Relaxed structures from a DFT study of these cases:
- tricarbonyl(trimethylenemethane)ruthenium adsorbed on a full inhibitor layer of bis(dimethylamino)dimethylsilane (bound by SiMe2(NMe2)2 + H* → SiC4H12N* + C2H7N; 1.9 per nm²) on a disordered RuO2 layer on Ru(0001), with 3.8 OH per nm² (a model of ruthenium's native oxide)
- the reaction O-H* + Ru(tmm)(CO)3 → O-Ru(CO)3(tmm·H)* (Ru(tmm)(CO)3 = tricarbonyl(trimethylenemethane)ruthenium) at a full inhibitor layer of bis(dimethylamino)dimethylsilane (bound by SiMe2(NMe2)2 + H* → SiC4H12N* + C2H7N; 1.9 per nm²) on a disordered RuO2 layer on Ru(0001), with 3.8 OH per nm² (a model of ruthenium's native oxide)
- the reaction [C4H12NSi]* + Ru(tmm)(CO)3 → [C4H12NSi]Ru(tmm)(CO)2* + CO (Ru(tmm)(CO)3 = tricarbonyl(trimethylenemethane)ruthenium) at a full inhibitor layer of bis(dimethylamino)dimethylsilane (bound by SiMe2(NMe2)2 + H* → SiC4H12N* + C2H7N; 1.9 per nm²) on a disordered RuO2 layer on Ru(0001), with 3.8 OH per nm² (a model of ruthenium's native oxide)
- the reaction Ru(tmm)(CO)3 → Ru(tmm)(CO)2* + CO (Ru(tmm)(CO)3 = tricarbonyl(trimethylenemethane)ruthenium) at a full inhibitor layer of bis(dimethylamino)dimethylsilane (bound by SiMe2(NMe2)2 + H* → SiC4H12N* + C2H7N; 1.9 per nm²) on a disordered RuO2 layer on Ru(0001), with 3.8 OH per nm² (a model of ruthenium's native oxide)
- tricarbonyl(trimethylenemethane)ruthenium adsorbed on a full inhibitor layer of bis(dimethylamino)dimethylsilane (bound by SiMe2(NMe2)2 + H* → SiC4H12N* + C2H7N; 1.9 per nm²), less one molecule per cell, on a disordered RuO2 layer on Ru(0001), with 3.8 OH per nm² (a model of ruthenium's native oxide)
- the reaction O-H* + Ru(tmm)(CO)3 → O-Ru(CO)3(tmm·H)* (Ru(tmm)(CO)3 = tricarbonyl(trimethylenemethane)ruthenium) at a full inhibitor layer of bis(dimethylamino)dimethylsilane (bound by SiMe2(NMe2)2 + H* → SiC4H12N* + C2H7N; 1.9 per nm²), less one molecule per cell, on a disordered RuO2 layer on Ru(0001), with 3.8 OH per nm² (a model of ruthenium's native oxide)
- the reaction Ru(tmm)(CO)3 → Ru(tmm)(CO)2* + CO (Ru(tmm)(CO)3 = tricarbonyl(trimethylenemethane)ruthenium) at a full inhibitor layer of bis(dimethylamino)dimethylsilane (bound by SiMe2(NMe2)2 + H* → SiC4H12N* + C2H7N; 1.9 per nm²), less one molecule per cell, on a disordered RuO2 layer on Ru(0001), with 3.8 OH per nm² (a model of ruthenium's native oxide)
- the reaction [C4H12NSi]* + Ru(tmm)(CO)3 → [C4H12NSi]Ru(tmm)(CO)2* + CO (Ru(tmm)(CO)3 = tricarbonyl(trimethylenemethane)ruthenium) at a full inhibitor layer of bis(dimethylamino)dimethylsilane (bound by SiMe2(NMe2)2 + H* → SiC4H12N* + C2H7N; 1.9 per nm²), less one molecule per cell, on a disordered RuO2 layer on Ru(0001), with 3.8 OH per nm² (a model of ruthenium's native oxide)

They can include metastable forms and reference structures, such as a clean host or a free molecule. Learned potentials proposed many of the starting structures, and made any amorphous part.

A slab (C14H34N2O37Ru92Si2, net moment 0.5 μB), relaxed in r2SCAN+rVV10 with the first 25 atoms held:
181
Lattice="13.485 0 0 -6.7425 11.6784 0 0 0 27.5" pbc="T T F"
Ru 1.348 0.779 6
Ru 4.045 0.779 6
Ru 6.742 0.779 6
Ru 9.439 0.779 6
Ru 12.136 0.779 6
Ru 0 3.114 6
Ru 2.697 3.114 6
Ru 5.394 3.114 6
Ru 8.091 3.114 6
Ru 10.788 3.114 6
Ru -1.349 5.45 6
Ru 1.348 5.45 6
Ru 4.045 5.45 6
Ru 6.742 5.45 6
Ru 9.439 5.45 6
Ru -2.697 7.786 6
Ru 0 7.786 6
Ru 2.697 7.786 6
Ru 5.394 7.786 6
Ru 8.091 7.786 6
Ru -4.046 10.121 6
Ru -1.349 10.121 6
Ru 1.348 10.121 6
Ru 4.045 10.121 6
Ru 6.742 10.121 6
Ru 5.383 1.555 8.03
Ru 1.336 3.898 8.024
Ru 4.03 3.904 8.04
Ru 9.43 3.885 8.015
Ru -2.683 6.222 8.037
Ru -0.029 6.241 8.036
Ru 2.728 6.24 8.047
Ru -4.043 8.548 8.037
Ru -1.35 8.572 8.043
Ru 1.358 8.57 8.037
Ru 6.745 8.558 8.019
Ru -5.38 10.922 8.031
Ru -2.704 10.896 8.042
Ru 0.01 1.545 8.083
Ru 10.797 1.542 8.053
Ru 2.67 1.563 8.076
Ru 8.095 1.553 8.067
Ru -1.349 3.902 8.05
Ru 6.745 3.886 8.054
Ru 5.407 6.211 8.077
Ru 8.076 6.234 8.061
Ru 4.076 8.592 8.067
Ru -0.004 10.892 8.055
Ru 2.709 10.87 8.082
Ru 5.392 10.921 8.062
Ru 1.342 5.531 10.014
Ru 6.681 0.756 10.105
Ru 4.035 0.889 10.135
Ru 5.425 3.076 10.098
Ru 10.713 3.062 10.053
Ru -0.04 3.204 10.091
Ru 2.583 3.176 10.128
Ru 6.769 5.367 10.148
Ru 9.436 5.425 10.061
Ru -2.694 7.745 10.084
Ru 5.434 7.711 10.142
Ru -0.019 7.8 10.095
Ru 2.78 7.803 10.099
Ru 8.165 7.78 10.126
Ru 1.25 10.041 10.141
Ru -4.004 10.075 10.1
Ru 6.82 10.26 10.05
Ru 9.457 0.832 10.154
Ru 12.185 0.842 10.205
Ru 8.114 3.05 10.165
Ru -1.322 5.428 10.205
Ru 4.096 5.463 10.164
Ru -1.3 10.128 10.163
Ru 1.326 0.832 10.256
Ru 4.251 10.072 10.276
O 2.603 10.786 11.382
O 9.473 2.352 11.608
O -0.613 4.263 11.847
O -2.75 9.882 11.786
O 1.181 6.151 11.947
O 6.523 0.7 12.039
O 4.006 1.367 12.021
O 9.489 5.088 11.998
O 2.229 3.506 12.109
O 5.686 7.438 12.051
O 8.451 7.665 12.131
O 2.992 8.041 12.08
O 12.06 1.253 12.172
Ru 6.836 8.968 12.24
O 5.106 10.031 12.219
O 1.34 1.073 12.285
Ru 4.116 3.329 12.333
O 6.813 4.881 12.296
Ru 6.551 11.441 12.346
Ru -3.892 11.537 12.347
Ru 6.649 2.609 12.439
O 4.132 5.356 12.393
Ru -0.282 7.539 12.63
Ru -3.004 8.042 12.614
Ru 1.672 9.425 12.652
Ru -2.154 5.481 12.759
Ru -0.836 10.496 12.77
O -5.391 10.307 12.888
Ru 0.928 4.665 13.157
Ru 2.629 6.481 13.248
Ru 8.225 5.896 13.27
Ru 9.132 2.909 13.545
Ru 5.75 6.109 13.486
O -1.433 8.741 13.54
O 10.951 3.723 13.575
O 5.278 2.982 13.718
O 0.752 10.65 13.747
O -0.523 5.906 13.761
O -3.406 6.567 13.834
O 1.267 7.889 13.813
O -2.484 11.202 13.875
H 7.719 0.857 13.963
Ru 11.926 2.05 14.025
O 7.555 1.816 14.108
O 10.151 1.476 14.233
O 7.171 7.107 14.332
O 12.796 0.213 14.369
O 0.241 3.138 14.356
O 4.218 7.123 14.371
O 8.383 4.341 14.451
O 2.243 5.071 14.506
H 5.394 11.245 14.66
H 5.76 4.113 15.021
O 5.691 5.073 15.151
H 4.154 6.823 15.302
H -5.112 11.283 15.417
H -4.62 9.613 15.495
Si -2.64 11.129 15.545
H 3.858 1.88 15.68
H 5.533 1.44 15.92
H 10.695 4.227 15.939
H -1.132 7.981 15.891
C -4.392 10.608 15.887
Si 0.058 3.388 15.986
N 11.945 2.509 16.117
H -1.039 5.621 16.147
H -2.848 8.35 16.08
H 0.526 9.727 16.119
C 4.509 1.15 16.167
N -1.557 10.009 16.267
H 0.703 5.716 16.369
C -1.851 8.6 16.442
H 9.878 2.753 16.473
H 0.027 11.377 16.501
H 1.536 1.503 16.643
C 10.795 3.338 16.554
C -0.182 5.118 16.59
O 6.114 8.93 16.592
H 12.802 0.647 16.684
H 11.026 0.715 16.726
C 6.042 7.784 16.689
C -0.204 10.328 16.677
H 3.04 5.39 16.772
C 11.946 1.27 16.927
H 2.286 3.084 16.867
C 1.354 2.525 16.972
H -4.588 10.59 16.963
Ru 5.822 5.956 17.097
H 4.371 1.22 17.248
C 7.663 5.641 17.373
H 4.474 3.484 17.454
C 3.595 6.016 17.464
H -1.792 8.325 17.504
H 10.928 3.635 17.596
O 8.776 5.487 17.624
H -0.313 5.092 17.677
H 3.181 6.999 17.662
H -0.069 10.117 17.747
H 11.973 1.526 17.99
H 1.102 2.515 18.036
C 4.988 4.145 18.14
C 4.394 5.395 18.475
H 5.666 3.677 18.843
C 5.274 6.303 19.169
H 4.918 7.303 19.384
H 5.969 5.892 19.892

A slab (C8H28N2O35Ru91Si2, net moment 2.3 μB), relaxed in r2SCAN+rVV10 with the first 25 atoms held:
166
Lattice="13.485 0 0 -6.7425 11.6784 0 0 0 25" pbc="T T F"
Ru 1.348 0.779 6
Ru 4.045 0.779 6
Ru 6.742 0.779 6
Ru 9.439 0.779 6
Ru 12.136 0.779 6
Ru 0 3.114 6
Ru 2.697 3.114 6
Ru 5.394 3.114 6
Ru 8.091 3.114 6
Ru 10.788 3.114 6
Ru -1.349 5.45 6
Ru 1.348 5.45 6
Ru 4.045 5.45 6
Ru 6.742 5.45 6
Ru 9.439 5.45 6
Ru -2.697 7.786 6
Ru 0 7.786 6
Ru 2.697 7.786 6
Ru 5.394 7.786 6
Ru 8.091 7.786 6
Ru -4.046 10.121 6
Ru -1.349 10.121 6
Ru 1.348 10.121 6
Ru 4.045 10.121 6
Ru 6.742 10.121 6
Ru 5.386 1.558 8.026
Ru -1.349 3.902 8.048
Ru 1.337 3.896 8.022
Ru 4.028 3.904 8.042
Ru 9.429 3.886 8.014
Ru -2.683 6.224 8.04
Ru -0.028 6.241 8.033
Ru 2.729 6.242 8.047
Ru -4.041 8.545 8.041
Ru -1.353 8.569 8.046
Ru 1.36 8.57 8.038
Ru 6.746 8.557 8.022
Ru -5.376 10.921 8.031
Ru -2.706 10.894 8.038
Ru 0.013 1.54 8.084
Ru 10.797 1.543 8.051
Ru 2.665 1.565 8.072
Ru 8.094 1.551 8.064
Ru 6.742 3.887 8.054
Ru 5.409 6.213 8.079
Ru 8.077 6.236 8.062
Ru 4.077 8.591 8.069
Ru -0.003 10.892 8.055
Ru 2.709 10.871 8.083
Ru 5.391 10.922 8.06
Ru 1.345 5.531 10.01
Ru 6.819 10.26 10.047
Ru 6.68 0.758 10.103
Ru 4.035 0.89 10.109
Ru 5.419 3.077 10.1
Ru 10.713 3.066 10.05
Ru -0.039 3.203 10.089
Ru 2.583 3.178 10.134
Ru 6.768 5.363 10.148
Ru 9.434 5.425 10.062
Ru -2.691 7.744 10.103
Ru 5.436 7.713 10.149
Ru -0.014 7.804 10.092
Ru 2.783 7.805 10.106
Ru 8.164 7.778 10.131
Ru 1.251 10.042 10.142
Ru -3.989 10.067 10.105
Ru 9.456 0.837 10.152
Ru 12.178 0.846 10.202
Ru 8.111 3.05 10.154
Ru -1.318 5.425 10.201
Ru 4.096 5.463 10.164
Ru -1.302 10.128 10.152
Ru 1.314 0.838 10.295
Ru 4.248 10.077 10.275
O 2.603 10.793 11.385
O 9.473 2.357 11.606
O -0.603 4.26 11.84
O -2.748 9.9 11.806
O 1.189 6.164 11.935
O 6.529 0.687 12.037
O 3.978 1.359 11.984
O 9.477 5.078 11.992
O 2.224 3.522 12.114
O 5.678 7.446 12.06
O 8.431 7.655 12.134
O 3.012 8.046 12.095
O 12.062 1.268 12.169
Ru 6.827 8.965 12.24
O 5.103 10.047 12.215
O 1.32 1.113 12.311
Ru 4.106 3.312 12.346
O 6.807 4.854 12.305
Ru -3.916 11.542 12.318
Ru 6.555 11.453 12.334
O 4.135 5.337 12.4
Ru 6.653 2.604 12.452
Ru -0.271 7.58 12.619
Ru -2.164 5.477 12.73
Ru -3.029 8.059 12.657
Ru 1.686 9.428 12.654
Ru -0.82 10.489 12.754
O -5.398 10.314 12.895
Ru 0.917 4.689 13.162
Ru 2.632 6.481 13.249
Ru 8.218 5.877 13.273
Ru 9.135 2.906 13.535
Ru 5.752 6.056 13.508
O 10.947 3.743 13.597
O -1.431 8.746 13.567
O 5.234 2.872 13.697
O -0.535 5.938 13.709
O -3.4 6.529 13.838
O 1.281 7.888 13.813
O 0.754 10.638 13.766
O -2.408 11.284 13.843
H 7.717 0.856 13.972
Ru 11.922 2.05 14.029
O 7.564 1.818 14.109
O 10.153 1.465 14.213
O 12.732 0.167 14.349
O 7.133 7.096 14.338
O 0.191 3.222 14.426
H -3.982 8.786 14.447
O 8.359 4.331 14.469
O 2.197 5.119 14.533
O 4.221 7.027 14.45
H 5.254 11.24 14.522
O 5.637 4.915 15.036
H 1.742 0.384 15.138
H 6.41 4.327 15.091
H 4.133 6.57 15.301
H 2.826 1.748 15.419
C -4.166 9.099 15.52
H -5.034 9.757 15.465
Si -2.641 11.32 15.485
C 2.609 0.718 15.714
H -1.715 5.656 15.787
H -1.689 8.112 15.867
H 5.799 1.312 15.985
Si -0.172 3.668 15.984
H -4.431 8.175 16.04
N 11.924 2.488 16.14
H 10.353 3.916 16.056
N -3.029 9.741 16.098
H -0.237 11.38 16.075
H -0.064 6.1 16.213
C 5.619 0.289 16.324
C -0.844 5.351 16.364
H -0.318 0.829 16.59
H 9.87 2.29 16.563
C 10.649 3.049 16.639
C -2.041 8.815 16.628
H 11.43 0.545 16.792
H 2.335 0.708 16.771
H 2.09 3.809 16.839
C 12.233 1.273 16.924
H -1.179 9.36 17.012
C 1.169 3.359 17.22
H 5.5 0.296 17.41
H 1.371 2.315 17.436
H -1.109 5.352 17.427
H -2.477 8.236 17.451
H 10.76 3.339 17.688
H 12.305 1.529 17.985
H 0.913 3.866 18.154

A slab (C15H34N2O38Ru92Si2, net moment 2.2 μB), relaxed in r2SCAN+rVV10 with the first 25 atoms held:
183
Lattice="13.485 0 0 -6.7425 11.6784 0 0 0 27.5" pbc="T T F"
Ru 1.348 0.779 6
Ru 4.045 0.779 6
Ru 6.742 0.779 6
Ru 9.439 0.779 6
Ru 12.136 0.779 6
Ru 0 3.114 6
Ru 2.697 3.114 6
Ru 5.394 3.114 6
Ru 8.091 3.114 6
Ru 10.788 3.114 6
Ru -1.349 5.45 6
Ru 1.348 5.45 6
Ru 4.045 5.45 6
Ru 6.742 5.45 6
Ru 9.439 5.45 6
Ru -2.697 7.786 6
Ru 0 7.786 6
Ru 2.697 7.786 6
Ru 5.394 7.786 6
Ru 8.091 7.786 6
Ru -4.046 10.121 6
Ru -1.349 10.121 6
Ru 1.348 10.121 6
Ru 4.045 10.121 6
Ru 6.742 10.121 6
Ru 5.384 1.557 8.03
Ru -1.349 3.901 8.048
Ru 1.336 3.894 8.02
Ru 4.028 3.904 8.041
Ru 9.43 3.886 8.013
Ru -2.683 6.223 8.037
Ru -0.03 6.24 8.031
Ru 2.729 6.243 8.045
Ru -4.041 8.548 8.041
Ru -1.35 8.573 8.044
Ru 1.361 8.571 8.034
Ru 6.745 8.557 8.021
Ru -5.376 10.921 8.033
Ru -2.706 10.896 8.045
Ru 0.015 1.538 8.087
Ru 10.797 1.543 8.053
Ru 2.665 1.561 8.075
Ru 8.093 1.552 8.065
Ru 6.742 3.887 8.052
Ru 5.408 6.214 8.078
Ru 8.077 6.235 8.062
Ru 4.076 8.591 8.07
Ru -0.005 10.892 8.056
Ru 2.708 10.872 8.081
Ru 5.39 10.922 8.061
Ru 1.345 5.53 10.005
Ru 6.817 10.262 10.049
Ru 6.679 0.759 10.108
Ru 4.034 0.887 10.121
Ru 5.416 3.077 10.096
Ru 10.71 3.066 10.053
Ru -0.039 3.202 10.087
Ru 2.583 3.172 10.129
Ru 6.769 5.366 10.146
Ru 9.435 5.423 10.061
Ru -2.692 7.748 10.092
Ru -0.012 7.8 10.087
Ru 2.78 7.807 10.105
Ru 8.162 7.78 10.126
Ru 1.249 10.042 10.137
Ru -3.996 10.071 10.109
Ru 9.454 0.837 10.154
Ru 12.178 0.844 10.204
Ru 8.106 3.052 10.152
Ru -1.318 5.425 10.202
Ru 4.094 5.462 10.161
Ru 5.433 7.714 10.151
Ru -1.299 10.129 10.163
Ru 1.321 0.829 10.309
Ru 4.244 10.078 10.275
O 2.593 10.791 11.382
O 9.469 2.36 11.61
O -0.615 4.256 11.834
O -2.739 9.921 11.808
O 1.193 6.147 11.93
O 6.524 0.694 12.046
O 3.994 1.328 12.018
O 9.48 5.086 11.994
O 2.227 3.505 12.102
O 5.666 7.443 12.062
O 8.429 7.666 12.132
O 2.999 8.049 12.095
O 12.047 1.259 12.166
Ru 6.812 8.963 12.234
O 5.091 10.043 12.212
O 1.318 1.096 12.333
Ru 4.107 3.303 12.332
O 6.815 4.865 12.297
Ru 6.544 11.449 12.343
Ru 6.68 2.61 12.444
O 4.135 5.331 12.388
Ru -3.918 11.529 12.363
Ru -0.268 7.536 12.6
Ru -3.023 8.067 12.607
Ru 1.66 9.424 12.645
Ru -2.167 5.484 12.741
Ru -0.839 10.522 12.787
O -5.411 10.29 12.896
Ru 0.921 4.664 13.143
Ru 2.633 6.468 13.244
Ru 8.216 5.896 13.266
Ru 9.138 2.921 13.548
Ru 5.75 6.053 13.506
O -1.423 8.735 13.506
O 10.954 3.746 13.596
O 5.263 2.905 13.665
O -0.528 5.914 13.72
O -3.409 6.576 13.813
O 1.264 7.875 13.801
O 0.759 10.649 13.759
H 7.721 0.873 13.985
Ru 11.924 2.057 14.033
O -2.509 11.144 13.997
O 7.561 1.834 14.12
O 10.15 1.492 14.247
O 12.707 0.18 14.343
O 7.124 7.102 14.334
O 0.22 3.169 14.352
O 8.373 4.354 14.468
O 2.22 5.081 14.505
O 4.215 7.012 14.454
H 5.232 11.26 14.552
O 5.636 4.911 15.029
H 6.415 4.334 15.107
H 1.598 0.314 15.231
H 4.128 6.547 15.302
H -2.681 8.389 15.358
H -0.453 9.336 15.444
O 3.504 10.065 15.4
H -5.023 10.254 15.364
H 4.175 2.061 15.531
Si -2.812 11.331 15.634
C -4.658 11.189 15.791
H 5.704 1.354 15.988
Si 0.018 3.533 15.964
H 10.573 4.089 16.014
H -1.296 5.678 15.998
C 3.002 9.279 16.036
N 11.991 2.507 16.131
C 4.626 1.287 16.154
H 0.428 5.924 16.269
C -2.774 8.705 16.398
C -0.642 9.823 16.401
H -0.137 10.79 16.414
C -0.413 5.26 16.477
H 13.053 0.736 16.63
H 9.927 2.533 16.565
C 10.781 3.21 16.619
N -2.099 10.003 16.633
H -3.824 8.769 16.671
H 11.289 0.641 16.815
H 1.718 1.905 16.77
H 2.277 3.576 16.762
H -4.987 11.243 16.83
C 12.166 1.279 16.942
C 1.423 2.928 16.982
H -2.301 7.939 17.015
H 4.418 1.525 17.196
H -0.222 9.206 17.194
H -0.571 5.245 17.561
H 10.924 3.509 17.66
H 12.256 1.547 17.998
H 1.212 3.003 18.051
C 5.875 0.009 18.921
H -1.175 7.81 18.909
H -3.676 7.922 18.889
Ru -2.302 10.469 18.912
C 3.06 0.044 18.989
O 6.753 0.747 19.037
O 2.181 0.761 19.222
C -1.178 8.634 19.614
C -3.605 8.747 19.587
H -0.233 8.842 20.1
H -4.533 9.049 20.057
C -2.388 8.939 20.306
C -2.337 10.158 21.066
H -1.411 10.42 21.563
H -3.241 10.503 21.553

A slab (C14H34N2O37Ru92Si2, net moment 2.1 μB), relaxed in r2SCAN+rVV10 with the first 25 atoms held:
181
Lattice="13.485 0 0 -6.7425 11.6784 0 0 0 27.5" pbc="T T F"
Ru 1.348 0.779 6
Ru 4.045 0.779 6
Ru 6.742 0.779 6
Ru 9.439 0.779 6
Ru 12.136 0.779 6
Ru 0 3.114 6
Ru 2.697 3.114 6
Ru 5.394 3.114 6
Ru 8.091 3.114 6
Ru 10.788 3.114 6
Ru -1.349 5.45 6
Ru 1.348 5.45 6
Ru 4.045 5.45 6
Ru 6.742 5.45 6
Ru 9.439 5.45 6
Ru -2.697 7.786 6
Ru 0 7.786 6
Ru 2.697 7.786 6
Ru 5.394 7.786 6
Ru 8.091 7.786 6
Ru -4.046 10.121 6
Ru -1.349 10.121 6
Ru 1.348 10.121 6
Ru 4.045 10.121 6
Ru 6.742 10.121 6
Ru 5.384 1.557 8.03
Ru -1.35 3.901 8.048
Ru 1.336 3.894 8.02
Ru 4.028 3.903 8.041
Ru 9.431 3.886 8.013
Ru -2.683 6.223 8.037
Ru -0.03 6.24 8.031
Ru 2.729 6.242 8.045
Ru -4.041 8.548 8.041
Ru -1.349 8.573 8.044
Ru 1.361 8.572 8.035
Ru 6.745 8.557 8.021
Ru -5.376 10.921 8.033
Ru -2.706 10.896 8.044
Ru 0.015 1.538 8.087
Ru 10.797 1.543 8.053
Ru 2.665 1.56 8.075
Ru 8.094 1.551 8.064
Ru 6.742 3.887 8.053
Ru 5.408 6.214 8.078
Ru 8.077 6.235 8.062
Ru 4.076 8.592 8.069
Ru -0.004 10.892 8.057
Ru 2.708 10.872 8.081
Ru 5.39 10.922 8.06
Ru 1.345 5.53 10.006
Ru 6.816 10.261 10.047
Ru 6.679 0.759 10.108
Ru 4.034 0.887 10.122
Ru 5.416 3.077 10.096
Ru 10.71 3.066 10.053
Ru -0.039 3.202 10.087
Ru 2.582 3.171 10.129
Ru 6.769 5.367 10.147
Ru 9.435 5.424 10.061
Ru -2.692 7.748 10.092
Ru 5.434 7.715 10.149
Ru -0.013 7.8 10.088
Ru 2.78 7.806 10.104
Ru 8.163 7.781 10.126
Ru 1.249 10.042 10.139
Ru -3.995 10.073 10.109
Ru 9.454 0.836 10.154
Ru 12.178 0.844 10.202
Ru 8.106 3.051 10.151
Ru -1.319 5.425 10.202
Ru 4.094 5.463 10.161
Ru -1.3 10.128 10.164
Ru 1.321 0.828 10.31
Ru 4.244 10.079 10.274
O 2.594 10.79 11.383
O 9.466 2.36 11.609
O -0.615 4.255 11.835
O -2.735 9.921 11.809
O 1.192 6.146 11.932
O 6.53 0.695 12.047
O 3.996 1.331 12.018
O 9.481 5.087 11.993
O 2.225 3.506 12.101
O 5.669 7.443 12.059
O 8.433 7.667 12.132
O 2.997 8.049 12.093
O 12.05 1.26 12.163
Ru 6.815 8.963 12.233
O 5.094 10.044 12.211
O 1.32 1.097 12.333
Ru 4.106 3.307 12.329
O 6.816 4.865 12.298
Ru 6.547 11.449 12.341
Ru 6.689 2.61 12.447
O 4.135 5.334 12.387
Ru -3.915 11.53 12.361
Ru -0.268 7.535 12.602
Ru -3.019 8.066 12.608
Ru -2.167 5.482 12.742
Ru 1.66 9.423 12.65
Ru -0.836 10.524 12.789
O -5.408 10.291 12.894
Ru 0.921 4.664 13.144
Ru 2.633 6.469 13.244
Ru 8.216 5.896 13.266
Ru 9.134 2.918 13.55
Ru 5.75 6.056 13.505
O -1.42 8.736 13.509
O 10.952 3.743 13.595
O 5.265 2.909 13.658
O -0.528 5.913 13.722
O -3.408 6.576 13.814
O 1.264 7.876 13.802
O 0.762 10.652 13.76
H 7.717 0.873 13.999
Ru 11.92 2.053 14.03
O -2.513 11.147 13.998
O 7.556 1.835 14.131
O 10.148 1.482 14.24
O 12.696 0.169 14.341
O 7.126 7.104 14.332
O 0.216 3.168 14.352
O 4.216 7.025 14.443
O 8.371 4.356 14.468
O 2.22 5.084 14.507
H 5.218 11.247 14.53
O 5.632 4.916 15.029
H 6.411 4.339 15.108
H 1.58 0.311 15.223
H 4.133 6.582 15.302
H -2.683 8.406 15.363
H -0.462 9.366 15.447
H -5.032 10.253 15.358
H 4.143 2.073 15.516
Si -2.827 11.343 15.632
C -4.672 11.19 15.784
H 5.675 1.38 15.988
Si 0.008 3.53 15.964
H 10.562 4.081 16.011
H -1.31 5.673 15.995
C 4.597 1.306 16.147
N 11.983 2.502 16.128
H 0.413 5.92 16.267
C -2.774 8.719 16.404
C -0.651 9.855 16.403
H -0.155 10.826 16.412
C -0.427 5.255 16.476
H 13.048 0.733 16.628
H 9.919 2.525 16.562
C 10.771 3.203 16.616
N -2.109 10.023 16.638
H -3.824 8.775 16.68
H 11.284 0.632 16.809
H 1.71 1.905 16.771
H 2.265 3.578 16.766
H -5.002 11.244 16.822
C 12.159 1.273 16.938
C 1.412 2.928 16.985
H -2.293 7.957 17.018
H 4.379 1.548 17.186
H -0.224 9.245 17.198
H -0.586 5.241 17.56
H 10.914 3.502 17.658
H 12.245 1.541 17.995
H 1.198 3.001 18.053
C 5.834 0.059 18.922
H -1.15 7.85 18.919
H -3.65 7.922 18.899
Ru -2.318 10.492 18.913
C 3.022 0.043 18.987
O 6.702 0.81 19.041
O 2.129 0.742 19.218
C -1.166 8.677 19.62
C -3.593 8.751 19.594
H -0.224 8.902 20.106
H -4.526 9.039 20.062
C -2.379 8.965 20.312
C -2.348 10.187 21.068
H -3.258 10.518 21.554
H -1.427 10.465 21.565
